Relaxed structures from a DFT study of the 180° domain wall on (11-20) in wurtzite Al0.833Sc0.083B0.083N

They can include metastable forms and reference structures, such as a clean host or a free molecule. Learned potentials proposed many of the starting structures, and made any amorphous part.

The alloy with the wall at one place (Al100B10N120Sc10), relaxed in r2SCAN+rVV10:
240
Lattice="9.8413 0 0 0 10.7456 0 -0.101 2.724 23.4126" pbc="T T T"
N 7.649 8.231 0.579
Al 4.704 8.368 0.74
N 2.731 2.94 0.777
N 7.574 2.949 0.789
Al 9.534 2.879 0.826
Sc 4.901 2.978 0.786
N 0.225 4.649 0.83
Al 7.248 4.835 0.795
N 5.36 4.943 0.762
N 2.788 8.376 0.76
Al 9.537 8.352 0.763
N 5.316 10.106 0.82
Al 7.232 10.059 0.82
Al 2.159 4.701 0.855
Al 2.17 10.103 0.871
N 0.207 10.186 0.99
N 0.361 7.363 2.185
N 2.869 0.284 2.314
N 0.209 1.849 2.319
Al 2.154 1.996 2.293
Al 9.593 5.618 2.344
Al 4.679 5.67 2.311
Al 2.238 7.426 2.259
N 5.227 7.452 2.269
Al 7.092 7.475 2.255
Al 7.211 1.948 2.397
N 2.791 5.624 2.354
N 7.729 5.704 2.371
Al 4.746 10.956 2.371
B 9.513 10.989 2.402
N 5.354 1.93 2.465
N 7.853 10.884 2.465
N 2.805 8.438 3.742
N 0.319 10.364 3.714
N 2.745 2.888 3.85
N 5.251 4.662 3.799
Al 4.743 8.341 3.836
Al 2.199 10.199 3.825
Al 4.654 2.877 3.886
N 7.727 2.945 3.891
Al 9.594 2.899 3.884
N 0.32 4.712 3.891
Al 2.209 4.691 3.885
Al 7.136 4.735 3.87
Sc 9.618 8.384 3.868
N 7.519 8.514 3.861
N 5.454 10.1 3.928
B 7.078 10.054 3.94
N 7.601 10.877 5.295
Al 2.193 2.037 5.438
N 5.213 1.985 5.436
Al 7.092 2 5.378
Al 4.697 5.522 5.36
N 7.69 5.693 5.405
Al 9.595 5.656 5.449
N 5.093 7.334 5.352
Al 6.972 7.474 5.432
N 2.801 10.986 5.427
Al 9.535 11.028 5.371
N 0.305 2.049 5.458
N 2.819 5.45 5.454
Sc 2.578 7.479 5.54
Al 4.688 10.942 5.479
N 0.418 7.408 5.571
N 7.685 2.905 6.932
N 5.287 4.603 6.877
Al 7.151 4.73 6.943
N 2.74 2.927 7.012
Al 4.628 2.856 6.968
Al 9.566 2.937 7.002
N 0.242 4.741 7.021
Al 2.138 4.709 7.009
N 7.673 8.363 6.965
Al 9.564 8.357 7.004
N 0.357 10.149 6.961
Al 7.025 10.101 6.993
Al 2.269 10.225 7.052
N 5.087 10.107 7.217
N 3.031 8.528 7.319
B 4.487 8.755 7.549
N 5.175 1.781 8.425
Sc 4.705 5.799 8.422
Al 7.083 2.018 8.469
Al 9.523 5.702 8.548
N 7.583 5.769 8.521
N 5.196 7.867 8.52
N 7.694 11 8.514
Al 9.563 11.035 8.515
N 0.31 2.066 8.572
Al 2.217 2.1 8.605
N 2.628 5.693 8.555
N 0.257 7.514 8.606
Al 7.091 7.616 8.566
N 2.934 11.095 8.615
B 4.554 11.115 8.621
Al 2.149 7.508 8.658
N 7.539 2.982 9.981
Al 9.428 2.953 10.093
N 0.184 4.76 10.106
Al 2.113 4.758 10.115
N 5.257 4.802 10.076
Al 7.123 4.776 10.07
N 0.278 10.21 10.107
Al 2.192 10.215 10.139
Al 7.006 10.305 10.123
N 5.104 10.42 10.056
Sc 4.912 2.829 10.214
N 2.767 2.997 10.15
N 2.705 8.406 10.206
Al 9.521 8.422 10.153
N 7.626 8.484 10.204
Al 4.59 8.557 10.159
Al 9.46 11.108 11.645
N 0.296 2.103 11.668
Al 2.19 2.119 11.694
N 2.612 5.679 11.687
N 7.564 5.668 11.697
Al 9.487 5.655 11.667
N 0.196 7.441 11.683
Al 2.086 7.471 11.708
Al 7.068 7.502 11.744
N 5.207 7.657 11.666
N 2.757 11.078 11.713
Sc 4.672 5.653 11.779
Al 4.625 11.079 11.833
N 7.502 11.247 11.804
B 6.85 1.891 12.238
N 5.366 2.057 12.19
N 7.597 2.841 13.121
N 0.172 10.054 13.07
N 2.955 3.02 13.178
Al 9.489 2.982 13.152
N 0.197 4.735 13.197
Al 2.137 4.713 13.209
Al 7.089 4.677 13.23
Al 9.456 8.302 13.234
N 2.667 8.368 13.23
Al 4.588 8.403 13.243
Al 2.085 10.129 13.172
N 5.193 10.13 13.342
Al 7.096 10.075 13.318
B 4.645 2.969 13.376
N 5.212 4.443 13.424
N 7.575 8.258 13.41
N 2.228 11.106 14.743
Al 2.846 2.094 14.807
N 4.754 2.139 14.775
N 2.187 5.627 14.835
N 7.242 5.834 14.82
Al 2.774 7.372 14.817
N 4.666 7.388 14.801
Al 7.716 2.131 14.894
N 9.589 2.276 14.855
Al 0.271 5.646 14.853
Al 5.311 5.64 14.895
B 7.818 7.393 14.859
N 9.43 7.389 14.88
Sc 0.109 11.041 14.867
Al 5.35 11.122 14.929
N 7.306 11.062 14.917
N 7.235 8.191 16.196
N 2.13 8.214 16.314
Al 5.354 8.3 16.287
Al 0.358 3.008 16.429
N 2.261 2.963 16.386
Al 5.272 2.957 16.378
N 7.141 3.023 16.41
N 4.691 4.731 16.4
Al 2.806 4.756 16.377
Al 7.74 4.829 16.396
N 9.61 4.782 16.424
Al 0.265 8.278 16.4
Sc 2.847 10.132 16.415
Al 7.61 10.063 16.514
N 9.504 10.026 16.579
N 4.983 10.21 16.557
N 4.659 7.4 17.776
N 9.545 2.09 17.948
Al 5.257 5.641 17.922
Al 2.766 7.418 17.874
Al 7.768 7.461 17.902
N 4.791 12.642 17.902
Al 2.846 12.804 17.948
Al 0.353 5.638 17.979
N 2.234 5.624 17.955
N 7.142 5.689 17.966
N 9.623 7.403 17.969
Al 0.234 11.044 18.014
N 2.09 11.127 18.015
B 5.37 11.066 18.045
Al 7.657 12.794 17.991
N 7.033 10.96 18.164
N 2.218 8.474 19.338
N 4.683 10.432 19.311
Sc 5.264 8.469 19.405
N 7.342 8.556 19.449
N 2.248 2.939 19.491
Al 5.254 2.922 19.488
Al 0.34 2.954 19.512
N 7.132 2.961 19.537
Al 2.809 4.717 19.495
N 4.699 4.738 19.456
N 9.593 4.737 19.504
Al 7.714 4.761 19.505
Al 0.282 8.408 19.46
N 9.376 10.172 19.525
Al 2.793 10.257 19.466
B 7.777 10.11 19.577
N 2.172 5.51 21.048
Al 5.275 5.659 21.012
N 7.166 5.748 21.029
N 9.694 7.46 21.048
Al 7.786 7.562 21.028
N 7.262 10.851 21.035
Al 0.244 11.033 21.047
N 2.136 11.022 21.043
Al 5.345 11.057 20.991
Al 0.311 5.621 21.063
Sc 2.687 7.477 21.099
N 4.765 7.457 21.127
Al 7.736 12.747 21.059
Al 2.774 12.801 21.084
N 4.681 12.799 21.05
N 9.6 12.829 21.081
N 4.676 4.665 22.447
Al 7.663 4.754 22.549
B 7.839 10.097 22.517
N 9.426 10.143 22.538
N 4.654 10.191 22.481
N 2.163 2.934 22.624
Al 5.281 2.944 22.57
N 7.183 2.958 22.572
Al 2.774 4.68 22.591
N 9.551 4.759 22.59
Al 0.219 8.393 22.649
Al 5.367 8.509 22.557
N 7.314 8.591 22.559
Al 2.763 10.172 22.576
Al 0.252 2.997 22.656
N 2.1 8.482 22.752
